Relaxed structures: CsCo2P2

Films of CsCo2P2 with (100) faces were cut to different thicknesses. Each has the bulk's composition, and bare surfaces. The in-plane lattice was held at the bulk's, and all atoms relaxed.

The (100) surface of CsCo2P2 (I4/mmm), 3.6 Å film, relaxed in r2SCAN:
10
Lattice="14.5809 0 0 0 3.674 0 0 0 14.8211" pbc="T T F"
P 2.981 1.837 6.124
P 11.6 1.837 6.124
Co 3.822 0 6.622
Co 10.759 0 6.622
Cs 0 0 7.251
Cs 7.29 1.837 7.57
Co 3.469 1.837 8.199
Co 11.112 1.837 8.199
P 4.31 0 8.697
P 10.271 0 8.697

The (100) surface of CsCo2P2 (I4/mmm), 3.6 Å film, relaxed in PBEsol:
10
Lattice="14.2801 0 0 0 3.6422 0 0 0 14.8211" pbc="T T F"
P 2.888 1.821 6.127
P 11.392 1.821 6.127
Co 3.762 0 6.618
Co 10.518 0 6.618
Cs 0 0 7.252
Cs 7.14 1.821 7.569
Co 3.378 1.821 8.203
Co 10.902 1.821 8.203
P 4.252 0 8.694
P 10.028 0 8.694

The (100) surface of CsCo2P2 (I4/mmm), 5.5 Å film, relaxed in r2SCAN:
15
Lattice="14.5809 0 0 0 3.674 0 0 0 16.6421" pbc="T T F"
Cs 7.29 1.837 6.098
P 2.811 1.837 6.444
P 11.77 1.837 6.444
Co 3.806 0 6.644
Co 10.775 0 6.644
Cs 0 0 8.321
P 5.122 0 8.321
P 9.459 0 8.321
Co 3.918 1.837 8.321
Co 10.663 1.837 8.321
Co 3.806 0 9.998
Co 10.775 0 9.998
P 2.811 1.837 10.198
P 11.77 1.837 10.198
Cs 7.29 1.837 10.545

The (100) surface of CsCo2P2 (I4/mmm), 5.5 Å film, relaxed in PBEsol:
15
Lattice="14.2801 0 0 0 3.6422 0 0 0 16.6421" pbc="T T F"
Cs 7.14 1.821 6.129
P 2.707 1.821 6.462
P 11.574 1.821 6.462
Co 3.728 0 6.642
Co 10.552 0 6.642
Cs 0 0 8.321
P 5.047 0 8.321
P 9.233 0 8.321
Co 3.833 1.821 8.321
Co 10.447 1.821 8.321
Co 3.728 0 10
Co 10.552 0 10
P 2.707 1.821 10.18
P 11.574 1.821 10.18
Cs 7.14 1.821 10.513

The (100) surface of CsCo2P2 (I4/mmm), 7.3 Å film, spin-polarized, relaxed in r2SCAN:
20
Lattice="14.5809 0 0 0 3.674 0 0 0 18.4632" pbc="T T F"
P 3.002 1.837 6.287
P 11.579 1.837 6.287
Cs 7.29 1.837 6.356
Co 3.974 0 6.679
Co 10.607 0 6.679
Cs 0 0 7.448
Co 3.813 1.837 8.358
Co 10.767 1.837 8.358
P 4.983 0 8.56
P 9.598 0 8.56
P 2.308 1.837 9.903
P 12.273 1.837 9.903
Co 3.477 0 10.105
Co 11.104 0 10.105
Cs 7.29 1.837 11.015
Co 3.317 1.837 11.784
Co 11.264 1.837 11.784
Cs 0 0 12.107
P 4.288 0 12.176
P 10.293 0 12.176

The (100) surface of CsCo2P2 (I4/mmm), 7.3 Å film, spin-polarized, relaxed in PBEsol:
20
Lattice="14.2801 0 0 0 3.6422 0 0 0 18.4632" pbc="T T F"
P 2.945 1.821 6.315
P 11.335 1.821 6.315
Cs 7.14 1.821 6.378
Co 3.878 0 6.693
Co 10.402 0 6.693
Cs 0 0 7.525
Co 3.731 1.821 8.371
Co 10.549 1.821 8.371
P 4.919 0 8.554
P 9.362 0 8.554
P 2.222 1.821 9.909
P 12.059 1.821 9.909
Co 3.409 0 10.093
Co 10.871 0 10.093
Cs 7.14 1.821 10.938
Co 3.262 1.821 11.77
Co 11.018 1.821 11.77
Cs 0 0 12.085
P 4.195 0 12.148
P 10.085 0 12.148
